Relaxed structures from a DFT study of an O vacancy holding one H in amorphous In-Ga-Zn oxide (In:Ga:Zn = 1:2:1)

They can include metastable forms and reference structures, such as a clean host or a free molecule. Learned potentials proposed many of the starting structures, and made any amorphous part.

A periodic cell (Ga36HIn18O98Zn18, charge +1), relaxed in r2SCAN:
171
Lattice="12.8631 0 0 0 12.8631 0 0 0 12.8631" pbc="T T T"
O 5.252 12.367 0.125
In 4.036 1.199 0.198
O 9.874 5.24 0.347
Ga 1.936 5.944 0.359
In 3.179 9.583 0.404
O 7.157 9.899 0.431
O 12.52 9.856 0.412
O 3.602 5.104 0.505
O 11.999 7.216 0.548
O 2.041 7.78 0.539
Zn 0.366 1.949 0.564
O 6.816 4.955 0.582
O 8.21 7.389 0.698
O 2.246 2.215 0.925
Ga 10.363 2.531 0.934
O 11.945 3.623 0.88
H 0.779 12.523 1.06
Ga 0.443 8.441 1.249
O 4.889 2.785 1.298
Ga 6.76 3.163 1.261
In 6.298 8.258 1.322
O 11.587 1.147 1.433
O 8.616 2.567 1.627
Ga 3.112 3.689 1.67
In 10.223 6.929 1.701
Ga 5.037 11.599 1.781
O 9.652 11.904 1.789
O 1.478 4.921 1.869
O 4.753 9.741 1.927
O 2.006 10.209 2.044
O 3.497 12.724 1.995
Ga 1.757 11.991 2.223
Ga 12.645 4.424 2.433
Ga 11.245 12.583 2.53
O 10.266 8.769 2.743
O 6.195 12.278 2.959
O 11.542 5.745 3.094
O 6.091 7.214 3.071
O 0.34 8.302 3.052
In 8.147 11.679 3.242
O 6.697 3.65 3.282
O 8.92 6.355 3.262
O 12.185 11.197 3.338
Zn 2.993 1.307 3.414
Zn 7.1 5.608 3.436
O 3.249 3.306 3.512
O 1.378 0.297 3.569
Zn 8.424 2.421 3.595
Ga 11.733 9.419 3.6
Zn 2.011 9.215 3.747
O 0.075 3.266 3.844
Zn 8.723 8.322 3.798
O 7.295 9.717 3.818
O 11.014 0.668 4.115
O 3.393 7.961 4.125
In 5.23 8.932 4.116
O 10.02 3.392 4.193
O 8.219 0.686 4.324
Ga 9.952 5.244 4.383
Zn 12.692 6.745 4.54
Ga 11.514 2.381 4.629
In 5.103 3.265 4.63
Zn 1.749 3.987 4.687
Zn 5.284 12.294 4.681
O 4.348 1.163 4.886
O 4.228 10.682 4.888
O 9.439 11.003 4.879
Zn 0.655 12.184 4.985
O 1.502 5.863 5.087
O 12.005 8.55 5.236
O 1.528 10.353 5.246
O 8.174 5.187 5.354
Ga 3.132 6.671 5.362
O 4.472 5.342 5.451
Ga 10.521 12.335 5.464
O 11.103 5.796 5.713
O 8.962 8.262 5.802
In 7.798 10.047 5.931
O 6.195 8.313 6.028
O 6.692 11.92 6.016
Ga 7.891 0.614 6.152
O 2.039 2.688 6.161
O 7.143 2.361 6.331
O 12.14 12.1 6.337
O 11.872 2.098 6.411
Ga 3.017 10.862 6.354
Ga 3.341 1.388 6.5
In 7.611 6.797 6.531
Zn 0.15 9.847 6.51
O 2.27 12.654 6.539
Zn 10.713 7.976 6.593
O 4.665 3.027 6.743
O 9.665 0.388 6.841
Zn 8.145 3.91 6.83
O 3.384 7.621 7.024
Ga 0.569 2.737 7.222
Ga 4.747 4.837 7.219
Ga 11.15 5.064 7.41
O 6.52 5.206 7.65
O 4.438 10.677 7.649
In 5.118 8.743 7.737
Ga 11.595 0.667 7.778
Ga 5.946 1.945 7.79
O 12.786 4.323 7.831
O 11.702 9.317 7.76
O 4.454 0.714 7.919
O 1.657 10.431 7.87
O 7.147 0.439 8.029
O 9.665 4.102 7.97
O 7.164 10.146 7.972
Ga 6.016 11.749 7.961
O 10.995 6.746 8.185
Ga 1.202 12.327 8.155
O 0.604 1.291 8.353
O 8.3 7.063 8.46
O 3.683 5.313 8.619
Ga 2.784 6.934 8.643
Zn 8.913 0.391 8.93
O 12.299 12.061 8.932
O 1.048 6.652 9.006
Zn 12.464 7.871 9.02
Ga 11.273 10.52 9.125
O 9.569 11.45 9.113
O 10.668 1.396 9.253
O 5.637 2.875 9.317
Ga 8.434 10.025 9.335
O 5.605 7.612 9.406
In 6.918 5.999 9.635
Ga 9.763 7.206 9.601
O 2.35 12.352 9.644
Ga 4.088 0.155 9.736
O 9.964 9.057 9.73
O 2.089 3.273 9.796
In 0.663 4.741 9.797
O 5.579 11.972 9.845
In 9.84 3.276 9.923
Zn 3.921 3.727 9.912
O 3.144 8.315 9.893
In 1.991 10.1 9.943
O 8.149 1.89 10.128
O 12.691 9.599 10.242
Zn 1.661 1.513 10.414
O 11.629 4.099 10.534
Ga 6.746 3.178 10.743
O 7.33 9.624 10.706
O 8.124 4.508 10.76
O 11.228 6.962 10.788
O 5.437 4.743 10.943
Ga 4.778 8.257 10.894
Zn 11.387 0.81 10.959
O 3.701 1.414 11.022
O 8.34 7.055 11.069
O 0.349 0.925 11.698
O 4.579 9.826 11.74
In 6.309 11.161 11.707
O 0.925 5.408 11.826
In 11.5 8.758 11.808
Ga 8.318 1.244 11.9
O 2.043 10.736 11.909
O 11.115 11.958 11.858
O 10.011 2.025 12.04
Ga 8.193 8.73 12.144
O 8.212 12.309 12.063
In 11.708 5.357 12.198
In 0.25 11.641 12.302
O 6.835 2.264 12.389
O 5.287 7.291 12.442
Ga 8.292 5.737 12.46
O 9.761 9.601 12.506
Ga 5.216 5.452 12.621
Ga 9.651 11.403 12.841

A periodic cell (Ga36HIn18O98Zn18, charge +1), relaxed in HSE06:
171
Lattice="12.8631 0 0 0 12.8631 0 0 0 12.8631" pbc="T T T"
O 5.265 12.366 0.121
In 4.049 1.192 0.197
O 9.867 5.27 0.337
Ga 1.926 5.935 0.355
In 3.162 9.574 0.396
O 12.527 9.842 0.403
O 7.132 9.883 0.416
O 3.591 5.092 0.487
O 11.974 7.22 0.549
O 2.032 7.77 0.544
Zn 0.362 1.941 0.567
O 6.807 4.958 0.563
O 8.196 7.394 0.693
O 2.253 2.199 0.92
Ga 10.355 2.515 0.936
O 11.923 3.618 0.885
H 0.775 12.524 1.063
Ga 6.762 3.172 1.248
Ga 0.428 8.421 1.241
O 4.896 2.782 1.28
In 6.276 8.251 1.301
O 11.576 1.142 1.448
O 8.61 2.59 1.633
Ga 3.107 3.678 1.652
In 10.211 6.925 1.708
Ga 5.049 11.587 1.768
O 9.638 11.9 1.801
O 1.467 4.903 1.854
O 4.746 9.739 1.909
O 2.018 10.218 2.034
O 3.512 12.721 1.979
Ga 1.781 11.994 2.212
Ga 12.632 4.419 2.428
Ga 11.228 12.581 2.541
O 10.277 8.755 2.75
O 0.346 8.313 3.042
O 6.199 12.258 2.953
O 11.54 5.742 3.094
O 6.093 7.238 3.059
O 6.671 3.666 3.29
O 8.923 6.358 3.272
In 8.146 11.697 3.264
Zn 3.001 1.298 3.406
Zn 7.098 5.624 3.444
O 12.161 11.196 3.351
O 3.244 3.304 3.493
O 1.393 0.278 3.565
Zn 8.411 2.438 3.6
Ga 11.742 9.413 3.598
Zn 2.026 9.216 3.733
O 0.057 3.27 3.845
Zn 8.732 8.335 3.809
O 7.3 9.728 3.841
O 10.999 0.675 4.121
O 3.411 7.973 4.144
In 5.244 8.938 4.116
O 10.01 3.4 4.216
O 8.196 0.701 4.329
Ga 9.95 5.25 4.394
Zn 12.69 6.738 4.538
Ga 11.502 2.385 4.636
In 5.073 3.28 4.614
Zn 1.742 3.98 4.678
Zn 5.297 12.299 4.677
O 4.348 1.173 4.881
O 4.243 10.682 4.883
O 9.424 11.028 4.893
Zn 0.651 12.161 4.973
O 1.51 5.863 5.071
O 12.017 8.546 5.231
O 1.544 10.35 5.245
O 8.175 5.216 5.37
O 4.461 5.336 5.444
Ga 3.133 6.67 5.357
Ga 10.521 12.346 5.474
O 11.108 5.793 5.719
O 8.963 8.277 5.817
In 7.8 10.057 5.934
O 6.195 8.31 6.038
O 6.698 11.927 6.021
Ga 7.891 0.615 6.16
O 2.049 2.695 6.171
Ga 3.033 10.87 6.343
O 12.139 12.116 6.334
O 11.88 2.094 6.411
O 7.173 2.355 6.383
Ga 3.349 1.391 6.497
In 7.619 6.816 6.544
Zn 0.18 9.82 6.514
O 2.287 12.651 6.54
Zn 10.724 7.982 6.596
O 4.691 3.031 6.723
O 9.657 0.39 6.846
Zn 8.145 3.931 6.837
O 3.377 7.603 7.03
Ga 0.571 2.733 7.219
Ga 4.756 4.835 7.208
Ga 11.158 5.066 7.417
O 4.46 10.664 7.628
O 6.514 5.231 7.652
In 5.097 8.727 7.724
Ga 11.624 0.662 7.786
Ga 5.952 1.938 7.802
O 12.784 4.308 7.846
O 11.728 9.302 7.762
O 4.442 0.739 7.928
O 1.678 10.427 7.869
O 7.137 0.422 8.046
O 9.681 4.098 7.969
O 7.199 10.156 7.967
Ga 6.035 11.727 7.968
Ga 1.222 12.322 8.15
O 10.986 6.741 8.192
O 0.62 1.286 8.343
O 8.299 7.044 8.466
O 3.687 5.308 8.603
Ga 2.772 6.918 8.644
Zn 8.932 0.394 8.906
O 12.322 12.048 8.915
O 1.045 6.626 9.02
Zn 12.452 7.844 9.049
Ga 11.291 10.513 9.11
O 9.601 11.454 9.124
O 10.69 1.393 9.255
O 5.643 2.877 9.321
Ga 8.452 10.047 9.339
O 5.599 7.634 9.404
In 6.907 6.015 9.633
Ga 9.753 7.214 9.603
O 2.356 12.335 9.64
Ga 4.088 0.139 9.729
O 9.965 9.058 9.71
In 0.654 4.723 9.813
O 5.566 11.949 9.84
O 2.089 3.281 9.852
In 9.848 3.273 9.906
Zn 3.926 3.74 9.897
O 3.125 8.307 9.889
In 1.969 10.091 9.939
O 8.169 1.905 10.118
O 12.682 9.589 10.244
Zn 1.682 1.5 10.437
O 11.609 4.119 10.537
Ga 6.763 3.197 10.732
O 8.127 4.525 10.743
O 7.349 9.651 10.705
O 11.216 6.982 10.794
O 5.446 4.762 10.93
Ga 4.753 8.255 10.889
Zn 11.384 0.803 10.975
O 3.702 1.375 11.033
O 8.324 7.067 11.068
O 0.352 0.911 11.706
O 4.566 9.816 11.745
In 6.298 11.153 11.702
O 0.897 5.417 11.833
In 11.486 8.771 11.812
Ga 8.314 1.245 11.883
O 2.021 10.712 11.898
O 11.124 11.959 11.892
O 10.005 2.009 12.049
Ga 8.187 8.738 12.143
O 8.208 12.315 12.067
In 11.689 5.372 12.193
In 0.251 11.635 12.321
O 6.851 2.281 12.372
O 5.26 7.287 12.437
Ga 8.284 5.751 12.453
O 9.752 9.612 12.499
Ga 5.205 5.451 12.609
Ga 9.642 11.412 12.847

A periodic cell (Ga36HIn18O98Zn18, net moment 1 μB), relaxed in r2SCAN:
171
Lattice="12.8631 0 0 0 12.8631 0 0 0 12.8631" pbc="T T T"
O 5.241 12.384 0.104
In 4.015 1.226 0.167
O 12.572 9.849 0.318
O 9.846 5.12 0.384
Ga 1.975 6.016 0.371
In 3.089 9.675 0.351
O 7.191 9.93 0.42
Zn 0.245 2.11 0.484
O 3.615 5.144 0.496
O 11.924 7.264 0.543
O 6.791 5.022 0.637
O 2.009 7.845 0.583
O 8.263 7.397 0.699
O 2.19 2.279 0.84
O 12.039 3.859 0.806
Ga 10.253 2.974 0.885
Ga 6.695 3.175 1.22
In 6.226 8.33 1.232
O 4.844 2.816 1.269
Ga 0.374 8.463 1.278
O 11.419 1.598 1.52
O 8.498 2.65 1.571
Ga 3.08 3.707 1.64
In 10.222 6.905 1.764
Ga 5.031 11.625 1.758
O 9.644 11.977 1.79
O 1.536 5.008 1.894
O 4.7 9.778 1.887
H 12.438 11.993 1.86
O 1.983 10.324 2.033
O 3.53 12.819 1.979
Ga 1.757 12.136 2.075
Ga 11.201 0.001 2.381
Ga 12.697 4.505 2.428
O 6.025 7.239 2.937
O 10.315 8.696 2.891
O 6.205 12.265 2.933
Zn 7.035 5.626 3.037
O 11.559 5.776 3.124
O 0.355 8.376 3.074
O 6.647 3.709 3.253
O 8.863 6.293 3.277
In 8.165 11.714 3.256
Zn 2.99 1.301 3.448
O 1.359 0.292 3.528
Zn 8.378 2.449 3.532
O 3.249 3.296 3.481
Zn 2.045 9.251 3.703
O 0.127 3.27 3.764
Zn 8.664 8.294 3.788
O 7.269 9.69 3.783
O 10.051 3.371 3.929
Ga 11.751 9.207 3.893
O 11.116 0.586 4.134
O 3.396 7.958 4.125
In 5.224 8.944 4.075
O 8.152 0.745 4.273
O 11.959 10.962 4.313
Ga 9.909 5.164 4.415
Ga 11.522 2.367 4.461
In 5.091 3.312 4.602
Zn 1.776 3.924 4.67
Zn 5.322 12.317 4.663
Zn 12.682 6.47 4.767
O 4.379 1.184 4.857
O 4.275 10.697 4.877
O 9.283 11.063 4.941
Zn 0.718 12.104 4.969
O 1.577 5.773 5.141
O 1.61 10.301 5.266
Ga 3.161 6.668 5.372
Ga 10.799 11.992 5.438
O 8.319 5.089 5.486
O 4.507 5.343 5.459
O 12.163 8.221 5.451
O 11.172 5.508 5.71
O 8.959 8.223 5.787
In 7.765 10.015 5.918
O 6.201 8.276 5.999
O 6.699 11.937 6.013
Ga 8.023 0.565 6.114
O 2.083 2.671 6.181
O 11.814 2.409 6.292
O 7.295 2.329 6.396
Ga 3.049 10.883 6.351
Ga 3.405 1.369 6.491
In 7.618 6.738 6.487
Zn 0.207 9.723 6.513
O 2.323 12.668 6.503
O 12.361 12.444 6.559
O 9.801 0.281 6.703
O 4.744 3.005 6.713
Zn 10.66 8.159 6.716
Zn 8.233 3.878 6.978
O 3.41 7.61 7.033
Ga 0.587 2.784 7.196
Ga 4.782 4.807 7.222
O 11.305 9.933 7.281
Ga 11.412 0.996 7.489
Ga 11.181 5.036 7.465
O 4.445 10.672 7.639
O 6.541 5.198 7.662
In 5.139 8.748 7.71
Ga 6.052 1.917 7.771
O 1.575 10.455 7.813
O 4.565 0.681 7.868
O 12.825 4.33 7.906
Ga 6.036 11.764 7.921
O 7.242 0.393 8.029
O 7.174 10.141 7.964
Ga 1.003 12.388 8.019
O 9.72 4.129 8.149
O 11.041 6.813 8.149
O 0.422 1.34 8.318
O 8.292 7.024 8.437
O 3.739 5.296 8.63
Ga 2.856 6.937 8.675
Zn 8.898 0.397 9.034
O 1.156 6.498 9.007
Ga 11.259 10.53 9.007
O 10.663 1.373 9.172
O 5.692 2.881 9.272
Zn 12.506 7.528 9.26
Ga 8.442 10.072 9.331
O 9.586 11.503 9.284
O 12.503 11.877 9.339
O 5.565 7.628 9.404
O 2.328 12.46 9.481
In 6.893 6.016 9.641
Ga 9.726 7.215 9.57
O 9.97 9.056 9.575
Ga 4.096 0.114 9.668
O 2.167 3.163 9.768
O 5.593 11.945 9.813
Zn 3.975 3.683 9.891
In 0.77 4.622 9.858
O 3.086 8.391 9.881
In 1.789 10.207 9.877
O 12.64 9.313 9.993
In 9.926 3.227 10.066
O 8.164 1.906 10.16
Zn 1.743 1.404 10.423
Zn 11.686 0.421 10.534
O 11.702 4.152 10.569
Ga 6.77 3.18 10.722
O 7.349 9.65 10.704
O 8.105 4.551 10.807
O 11.166 6.973 10.798
O 5.437 4.733 10.939
Ga 4.713 8.325 10.864
O 3.772 1.368 10.986
O 8.352 7.089 11.068
O 0.37 0.982 11.711
In 11.501 8.838 11.744
In 6.331 11.205 11.694
O 0.983 5.528 11.805
O 4.596 9.857 11.785
O 1.964 10.805 11.833
Ga 8.345 1.331 11.98
O 11.183 12.062 11.988
O 9.929 2.278 12.06
Ga 8.218 8.755 12.144
O 8.219 12.388 12.089
In 11.754 5.437 12.198
O 6.769 2.278 12.363
O 5.293 7.313 12.374
O 9.77 9.681 12.433
Ga 8.298 5.742 12.453
Ga 5.212 5.484 12.593
In 0.298 11.819 12.615
Ga 9.67 11.484 12.836

A periodic cell (Ga36HIn18O98Zn18, net moment 1 μB), relaxed in HSE06:
171
Lattice="12.8631 0 0 0 12.8631 0 0 0 12.8631" pbc="T T T"
O 5.259 12.381 0.104
In 4.034 1.216 0.17
In 3.076 9.665 0.341
O 12.57 9.837 0.315
O 9.839 5.14 0.377
Ga 1.964 6.008 0.366
O 7.161 9.91 0.406
Zn 0.242 2.102 0.48
O 3.604 5.134 0.479
O 6.778 5.028 0.613
O 11.907 7.261 0.554
O 2 7.836 0.581
O 8.256 7.4 0.698
O 2.199 2.262 0.836
O 12.018 3.857 0.807
Ga 10.243 2.966 0.874
Ga 6.697 3.191 1.205
In 6.204 8.318 1.215
O 4.851 2.813 1.251
Ga 0.365 8.45 1.273
O 11.405 1.599 1.512
O 8.494 2.687 1.582
Ga 3.075 3.697 1.622
Ga 5.045 11.611 1.749
In 10.211 6.898 1.772
O 9.639 11.977 1.797
H 12.434 11.992 1.846
O 1.527 4.991 1.878
O 4.698 9.774 1.871
O 1.998 10.323 2.019
O 3.545 12.81 1.966
Ga 1.78 12.127 2.072
Ga 11.198 0.005 2.374
Ga 12.686 4.502 2.421
O 6.027 7.258 2.931
O 10.322 8.682 2.895
O 6.214 12.242 2.93
Zn 7.033 5.64 3.067
O 11.554 5.769 3.126
O 0.36 8.395 3.065
O 6.622 3.724 3.261
O 8.867 6.295 3.289
In 8.17 11.732 3.27
Zn 3 1.29 3.436
O 1.371 0.276 3.518
Zn 8.365 2.466 3.536
O 3.245 3.291 3.463
Zn 2.055 9.251 3.698
O 0.112 3.273 3.76
Zn 8.677 8.306 3.803
O 7.273 9.697 3.809
Ga 11.756 9.207 3.889
O 10.038 3.376 3.971
O 11.118 0.593 4.124
O 3.414 7.968 4.141
In 5.237 8.95 4.078
O 8.14 0.757 4.277
O 11.951 10.959 4.316
Ga 9.908 5.171 4.432
Ga 11.513 2.373 4.466
In 5.065 3.322 4.588
Zn 1.771 3.915 4.661
Zn 5.336 12.32 4.662
Zn 12.678 6.464 4.775
O 4.377 1.189 4.853
O 4.287 10.697 4.873
O 9.276 11.085 4.948
Zn 0.713 12.097 4.962
O 1.582 5.771 5.121
O 1.621 10.305 5.266
O 4.497 5.337 5.45
Ga 3.161 6.664 5.364
O 12.167 8.222 5.441
Ga 10.8 12.007 5.426
O 8.319 5.123 5.503
O 11.171 5.513 5.726
O 8.958 8.24 5.803
In 7.77 10.027 5.921
O 6.202 8.274 6.013
O 6.708 11.945 6.018
Ga 8.027 0.569 6.117
O 2.094 2.679 6.192
O 11.829 2.397 6.288
Ga 3.059 10.893 6.341
O 7.328 2.322 6.444
Ga 3.411 1.371 6.487
In 7.627 6.761 6.508
Zn 0.217 9.726 6.509
O 2.332 12.669 6.507
O 12.355 12.435 6.555
O 9.804 0.29 6.705
O 4.773 3.011 6.693
Zn 10.674 8.151 6.718
Zn 8.237 3.899 6.982
O 3.4 7.592 7.034
Ga 0.591 2.778 7.195
Ga 4.795 4.807 7.208
O 11.331 9.906 7.301
Ga 11.427 0.99 7.487
Ga 11.19 5.037 7.48
O 4.463 10.661 7.617
O 6.535 5.226 7.666
In 5.114 8.733 7.696
Ga 6.058 1.91 7.78
O 1.589 10.458 7.819
O 4.555 0.703 7.874
O 12.826 4.314 7.92
Ga 6.054 11.743 7.928
O 7.232 0.378 8.043
O 7.203 10.149 7.958
Ga 1.019 12.385 8.022
O 9.737 4.121 8.152
O 11.043 6.808 8.167
O 0.427 1.331 8.303
O 8.3 7.01 8.449
O 3.739 5.293 8.608
Ga 2.839 6.921 8.67
Zn 8.916 0.399 9.002
O 1.15 6.477 9.031
Ga 11.269 10.521 9.009
O 10.679 1.371 9.17
O 5.694 2.885 9.274
Zn 12.502 7.515 9.291
Ga 8.455 10.087 9.333
O 9.607 11.505 9.279
O 12.519 11.861 9.336
O 5.568 7.652 9.4
O 2.332 12.456 9.483
In 6.887 6.035 9.641
Ga 9.724 7.225 9.58
O 9.969 9.06 9.581
Ga 4.097 0.103 9.66
O 2.167 3.173 9.832
O 5.581 11.925 9.807
Zn 3.977 3.704 9.874
In 0.757 4.606 9.875
O 3.072 8.38 9.869
In 1.768 10.203 9.875
O 12.633 9.306 10.015
O 8.173 1.918 10.141
In 9.933 3.221 10.058
Zn 11.701 0.4 10.526
Zn 1.772 1.393 10.46
O 11.686 4.167 10.574
Ga 6.782 3.2 10.709
O 7.367 9.676 10.706
O 8.102 4.569 10.793
O 11.15 6.985 10.817
O 5.441 4.756 10.923
Ga 4.69 8.322 10.855
O 3.78 1.328 11.001
O 8.335 7.102 11.071
O 0.373 0.96 11.72
In 6.318 11.195 11.687
O 0.957 5.529 11.813
In 11.485 8.842 11.755
O 4.578 9.849 11.78
O 1.943 10.783 11.826
Ga 8.335 1.329 11.948
O 11.185 12.054 11.995
O 9.909 2.283 12.054
Ga 8.213 8.762 12.146
O 8.216 12.393 12.096
In 11.739 5.441 12.204
O 6.784 2.297 12.347
Ga 8.291 5.754 12.448
O 5.26 7.313 12.37
O 9.762 9.689 12.437
Ga 5.199 5.484 12.579
In 0.291 11.801 12.615
Ga 9.667 11.492 12.839

A periodic cell (Ga36HIn18O98Zn18, charge -1), relaxed in r2SCAN:
171
Lattice="12.8631 0 0 0 12.8631 0 0 0 12.8631" pbc="T T T"
O 5.226 12.382 0.102
In 3.994 1.228 0.164
In 3.056 9.715 0.343
O 12.631 9.856 0.285
O 9.85 5.172 0.379
Ga 1.966 6.024 0.394
O 7.208 9.949 0.422
Zn 0.262 2.06 0.466
O 3.619 5.173 0.534
O 11.938 7.269 0.559
O 2.02 7.848 0.594
O 6.803 5.024 0.652
O 8.25 7.417 0.701
O 2.196 2.316 0.803
O 12.009 3.828 0.818
Ga 10.28 2.89 0.912
O 4.852 2.834 1.241
Ga 6.706 3.167 1.22
In 6.203 8.356 1.202
Ga 0.385 8.485 1.281
O 11.449 1.534 1.539
O 8.514 2.652 1.583
Ga 3.084 3.709 1.639
O 9.533 12.065 1.746
In 10.226 6.908 1.763
Ga 4.993 11.643 1.771
O 1.52 5.002 1.906
O 4.71 9.786 1.897
Ga 1.702 12.227 1.931
O 3.54 0.001 1.986
O 2.036 10.375 2.048
H 12.146 11.64 2.115
Ga 12.683 4.482 2.429
Ga 11.182 12.798 2.388
O 6.031 7.248 2.908
O 10.314 8.698 2.895
O 6.185 12.272 2.939
Zn 7.037 5.632 2.975
O 11.555 5.765 3.132
O 0.37 8.397 3.077
O 6.65 3.71 3.247
O 8.864 6.286 3.275
In 8.141 11.726 3.25
O 1.347 0.276 3.502
Zn 2.98 1.264 3.47
Zn 8.377 2.45 3.542
O 3.252 3.279 3.474
Zn 2.085 9.296 3.668
O 0.12 3.252 3.767
Zn 8.654 8.288 3.78
O 7.269 9.689 3.786
O 10.064 3.351 3.923
Ga 11.755 9.163 3.91
O 3.4 7.955 4.115
In 5.226 8.943 4.059
O 11.095 0.544 4.152
O 8.125 0.754 4.285
Ga 9.919 5.148 4.406
Ga 11.523 2.323 4.46
O 11.986 10.851 4.533
In 5.09 3.31 4.593
Zn 1.777 3.905 4.654
Zn 5.321 12.318 4.673
Zn 12.688 6.433 4.79
O 4.386 1.188 4.866
O 4.306 10.685 4.903
O 9.262 11.087 4.937
Zn 0.731 12.09 4.933
O 1.59 5.752 5.141
O 1.646 10.293 5.26
Ga 3.165 6.667 5.359
O 8.34 5.081 5.493
O 4.513 5.341 5.45
O 12.161 8.171 5.467
Ga 10.795 11.968 5.486
O 11.177 5.474 5.713
O 8.961 8.226 5.782
In 7.76 10.016 5.914
O 6.205 8.267 5.998
O 6.696 11.94 6.027
Ga 8.026 0.556 6.123
O 2.092 2.678 6.183
O 11.815 2.415 6.292
O 7.314 2.324 6.418
Zn 0.164 9.774 6.443
Ga 3.052 10.88 6.356
Ga 3.411 1.372 6.497
In 7.63 6.735 6.482
O 2.338 12.672 6.494
O 12.383 12.48 6.564
O 9.801 0.273 6.73
O 4.759 3.007 6.711
Zn 10.658 8.167 6.727
Zn 8.24 3.88 6.989
O 3.412 7.6 7.024
Ga 0.593 2.799 7.194
Ga 4.793 4.808 7.215
O 11.268 9.961 7.26
Ga 11.424 1.006 7.499
Ga 11.179 5.033 7.473
O 6.551 5.2 7.659
In 5.137 8.743 7.704
O 4.438 10.666 7.655
Ga 6.061 1.914 7.778
O 1.556 10.465 7.792
O 4.572 0.686 7.873
O 12.826 4.338 7.915
Ga 6.029 11.761 7.932
O 7.24 0.385 8.047
O 7.172 10.139 7.964
Ga 0.997 12.397 7.998
O 9.722 4.13 8.163
O 11.045 6.811 8.151
O 0.436 1.362 8.32
O 8.309 7.008 8.434
O 3.769 5.305 8.632
Ga 2.863 6.929 8.669
Zn 8.907 0.401 9.028
O 1.168 6.494 9.03
Ga 11.256 10.533 8.994
O 10.661 1.383 9.172
O 5.709 2.894 9.269
Zn 12.511 7.522 9.258
Ga 8.439 10.079 9.332
O 9.585 11.507 9.295
O 12.485 11.892 9.306
O 5.584 7.635 9.403
O 2.324 12.483 9.455
In 6.901 6.021 9.641
Ga 9.734 7.221 9.579
O 9.963 9.059 9.554
Ga 4.086 0.121 9.674
O 2.181 3.187 9.716
In 1.779 10.204 9.841
O 5.577 11.941 9.822
Zn 3.986 3.679 9.895
In 0.766 4.619 9.876
O 3.104 8.389 9.859
O 12.627 9.318 9.953
In 9.934 3.227 10.077
O 8.171 1.925 10.153
Zn 1.72 1.429 10.357
Zn 11.683 0.409 10.535
O 11.688 4.187 10.567
Ga 6.774 3.189 10.729
O 7.35 9.653 10.707
O 8.1 4.566 10.816
O 11.18 6.996 10.806
Ga 4.714 8.319 10.862
O 3.774 1.392 10.975
O 5.432 4.715 10.959
O 8.362 7.104 11.066
O 0.331 1.081 11.616
In 11.533 8.868 11.742
In 6.329 11.205 11.702
O 0.981 5.509 11.83
O 4.619 9.827 11.823
O 1.971 10.789 11.766
Ga 8.348 1.321 11.961
O 11.223 12.059 12.011
O 8.231 12.38 12.024
O 9.931 2.265 12.068
Ga 8.231 8.773 12.149
In 11.748 5.444 12.217
O 6.787 2.275 12.365
O 5.319 7.293 12.353
O 9.787 9.694 12.427
Ga 8.3 5.767 12.455
Ga 5.214 5.472 12.611
In 0.369 11.906 12.665
Ga 9.682 11.503 12.824
